Relaxed surfaces of Ta3Se4 (R-3)

Miller indices refer to the conventional cell with roughly a = 9.8 Å, c = 11.7 Å. A slab's termination, or an adsorbate's site, needn't be the most stable one. Unless it was free, the lattice is the bulk crystal's, which may come from another functional.

A (10-11) slab with O added as an adsorbate (1 O, 16 Se and 12 Ta atoms), relaxed in r2SCAN+rVV10 with the first 18 atoms held:
29
Lattice="6.8396 0 0 -0.1507 6.838 0 0 0 26.7734" pbc="T T F"
Se 5.109 2.165 6.343
Se 1.53 1.084 6.992
Se 4.308 5.5 7.092
Ta 2.932 3.277 7.286
Se 0.874 4.723 7.941
Ta 3.769 0.879 8.197
Ta 5.515 3.524 8.494
Ta 1.231 2.423 9.187
Ta 3.051 5.135 9.377
Se 5.842 1.318 9.816
Se 2.465 0.489 10.465
Ta 3.752 2.741 10.513
Se 5.215 4.927 10.677
Se 1.53 3.966 11.254
Se 4.557 2.256 13.02
Se 0.872 1.295 13.597
Ta 2.335 3.48 13.76
Se 3.622 5.732 13.808
Se 0.263 4.904 14.664
Ta 3.109 1.158 14.918
Ta 4.858 3.775 15.188
Ta 0.719 2.622 15.807
Ta 2.555 5.177 16.094
Se 5.269 1.482 16.364
Se 1.906 0.572 17.158
Se 4.617 4.845 17.567
Ta 3.426 2.582 17.962
Se 1.202 3.854 18.032
O 3.896 2.138 19.548

A (10-11) slab with O added as an adsorbate (1 O, 16 Se and 12 Ta atoms), relaxed in r2SCAN+rVV10 with the first 18 atoms held:
29
Lattice="6.8396 0 0 -0.1507 6.838 0 0 0 26.7734" pbc="T T F"
Se 5.109 2.165 6.343
Se 1.53 1.084 6.992
Se 4.308 5.5 7.092
Ta 2.932 3.277 7.286
Se 0.874 4.723 7.941
Ta 3.769 0.879 8.197
Ta 5.515 3.524 8.494
Ta 1.231 2.423 9.187
Ta 3.051 5.135 9.377
Se 5.842 1.318 9.816
Se 2.465 0.489 10.465
Ta 3.752 2.741 10.513
Se 5.215 4.927 10.677
Se 1.53 3.966 11.254
Se 4.557 2.256 13.02
Se 0.872 1.295 13.597
Ta 2.335 3.48 13.76
Se 3.622 5.732 13.808
Ta 3.009 1.088 14.884
Se 0.425 4.671 15.093
Ta 4.746 3.696 15.253
Se 5.431 1.237 15.922
Ta 2.59 5.284 16.271
Se 1.894 0.914 17.226
Ta 6.57 3.032 17.33
Ta 3.654 2.807 17.472
Se 4.925 5.25 17.459
Se 1.705 4.212 18.541
O 5.306 2.542 18.578

A (10-11) slab with OH added as an adsorbate (1 H, 1 O, 16 Se and 12 Ta atoms), relaxed in r2SCAN+rVV10 with the first 18 atoms held:
30
Lattice="6.8396 0 0 -0.1507 6.838 0 0 0 26.7734" pbc="T T F"
Se 5.109 2.165 6.343
Se 1.53 1.084 6.992
Se 4.308 5.5 7.092
Ta 2.932 3.277 7.286
Se 0.874 4.723 7.941
Ta 3.769 0.879 8.197
Ta 5.515 3.524 8.494
Ta 1.231 2.423 9.187
Ta 3.051 5.135 9.377
Se 5.842 1.318 9.816
Se 2.465 0.489 10.465
Ta 3.752 2.741 10.513
Se 5.215 4.927 10.677
Se 1.53 3.966 11.254
Se 4.557 2.256 13.02
Se 0.872 1.295 13.597
Ta 2.335 3.48 13.76
Se 3.622 5.732 13.808
Se 0.299 4.894 14.83
Ta 3.118 1.133 14.912
Ta 4.834 3.733 15.3
Ta 0.778 2.569 15.886
Se 5.392 1.325 16.176
Ta 2.617 5.215 16.15
Se 2.085 0.666 17.253
Se 4.705 5.166 17.566
Ta 3.805 2.738 17.659
Se 1.437 3.804 18.051
O 4.803 2.378 19.217
H 5.703 2.604 19.474

A (10-11) slab (16 Se and 12 Ta atoms), relaxed in r2SCAN+rVV10 with the first 18 atoms held:
28
Lattice="6.8396 0 0 -0.1507 6.838 0 0 0 26.7734" pbc="T T F"
Se 5.109 2.165 6.343
Se 1.53 1.084 6.992
Se 4.308 5.5 7.092
Ta 2.932 3.277 7.286
Se 0.874 4.723 7.941
Ta 3.769 0.879 8.197
Ta 5.515 3.524 8.494
Ta 1.231 2.423 9.187
Ta 3.051 5.135 9.377
Se 5.842 1.318 9.816
Se 2.465 0.489 10.465
Ta 3.752 2.741 10.513
Se 5.215 4.927 10.677
Se 1.53 3.966 11.254
Se 4.557 2.256 13.02
Se 0.872 1.295 13.597
Ta 2.335 3.48 13.76
Se 3.622 5.732 13.808
Se 0.242 4.903 14.46
Ta 3.034 1.088 14.897
Ta 4.854 3.8 15.089
Ta 0.569 2.696 15.779
Ta 2.319 5.338 16.076
Se 5.213 1.494 16.328
Ta 3.156 2.939 16.989
Se 1.78 0.717 17.182
Se 4.552 5.133 17.289
Se 0.979 4.051 17.932
